Relaxed point defects in V4C (I41/amd)

Each is one defect in a periodic cell, named by the atoms that it adds and removes. Nearby atoms may have rearranged, and its site needn't be the most stable one. Unless it was free, the lattice is the bulk crystal's, which may come from another functional.

One interstitial Ne atom (C16NeV64), relaxed in r2SCAN with the lattice free:
81
Lattice="6.6425 -6.6328 5.4742 6.5599 6.5602 5.486 -6.5501 -6.5503 5.4625" pbc="T T T"
V -1.316 -1.589 2.519
V 1.315 -1.605 2.492
C 3.272 1.634 3.462
V 3.259 -2.976 3.914
V 3.288 -0.355 3.911
V 0.037 -2.966 4.293
V -0.039 -0.343 4.313
C 0.028 -4.941 4.791
V -1.946 -4.976 5.287
V 1.99 -4.958 5.278
V 4.597 -4.935 5.287
V 4.584 1.58 5.303
V 1.96 1.656 5.283
V 1.971 -1.672 5.685
V 4.593 -1.642 5.681
C -0.017 -1.656 6.133
C 6.584 -1.669 6.139
C 6.556 4.91 6.147
V 0.082 -6.256 6.639
V 6.546 -6.284 6.635
V -0.016 -3.637 6.64
V 6.566 -3.645 6.644
V 6.471 2.907 6.643
V 6.586 0.297 6.662
V 3.354 -6.292 7.056
V -3.178 -6.226 7.092
V 3.295 -3.684 7.056
V -3.34 -3.603 7.076
V 3.221 0.303 7.104
V 3.207 2.934 7.077
C 3.334 -8.267 7.529
C -3.233 -8.225 7.542
C 3.292 -1.7 7.517
V 1.359 -8.287 8.002
V -1.249 -8.228 8.002
V 1.292 -1.758 7.965
V 5.305 -1.813 7.981
V 7.897 -1.715 8.009
V -1.33 -1.593 7.983
V 1.323 -5.015 8.419
V 5.295 -5.009 8.424
V 7.937 -5.048 8.414
V -1.297 -4.919 8.418
V 7.88 1.591 8.42
V 5.27 1.707 8.439
C 3.304 -4.999 8.906
C 3.267 1.622 8.934
C 9.846 1.593 8.943
V 3.759 -0.428 9.303
V 3.473 -9.554 9.357
V 3.271 -6.966 9.376
V 3.266 -3.023 9.374
V 9.951 -3.017 9.391
V 9.818 -0.39 9.387
V 0 -9.53 9.771
V 0.025 -6.923 9.781
V 0.042 -2.987 9.771
V 6.614 -2.998 9.799
V 6.59 -0.357 9.785
C 0.058 -11.541 10.261
C 0.007 -4.961 10.268
C 6.617 -4.99 10.272
Ne 1.779 -0.156 10.262
V 4.625 -4.988 10.745
V 2.068 -11.124 10.787
V 1.984 -4.962 10.759
V 4.644 -8.323 11.153
V 2.017 -8.192 11.157
V 2.055 -2.128 11.241
V 11.181 -1.847 11.187
V 4.65 -1.639 11.171
V 8.593 -1.644 11.168
C 6.626 -1.677 11.639
V 6.675 -6.311 12.131
V 6.636 -3.668 12.12
V 3.343 -6.27 12.536
V 3.438 -3.678 12.563
C 3.322 -8.246 13.003
V 5.271 -4.938 13.9
V 7.91 -4.914 13.908
V 6.197 -6.991 15.221
